Relaxed crystal structures

LiGeSbTe3 (P1), relaxed in r2SCAN+rVV10:
{"group": "P1", "cell": {"a": 7.433, "b": 4.394, "c": 6.03, "alpha": 92.02, "beta": 114.22, "gamma": 72.08}, "sites": [["Li", "1a", 0, 0, 0], ["Ge", "1a", 0.6567, 0.6778, 0.3148], ["Sb", "1a", 0.328, 0.3489, 0.6532], ["Te", "1a", -0.0146, 0.9494, 0.4987], ["Te", "1a", 0.6682, 0.6123, 0.8535], ["Te", "1a", 0.3355, 0.2699, 0.1775]]}

LiGeSbSe3 (P1), relaxed in r2SCAN+rVV10:
{"group": "P1", "cell": {"a": 6.957, "b": 4.146, "c": 5.674, "alpha": 92.73, "beta": 114.82, "gamma": 71.4}, "sites": [["Li", "1a", 0, 0, 0], ["Ge", "1a", 0.6621, 0.6832, 0.3205], ["Sb", "1a", 0.3278, 0.3508, 0.6571], ["Se", "1a", 0.9884, 0.9472, 0.5024], ["Se", "1a", 0.6683, 0.6043, 0.8619], ["Se", "1a", 0.3315, 0.2682, 0.1825]]}
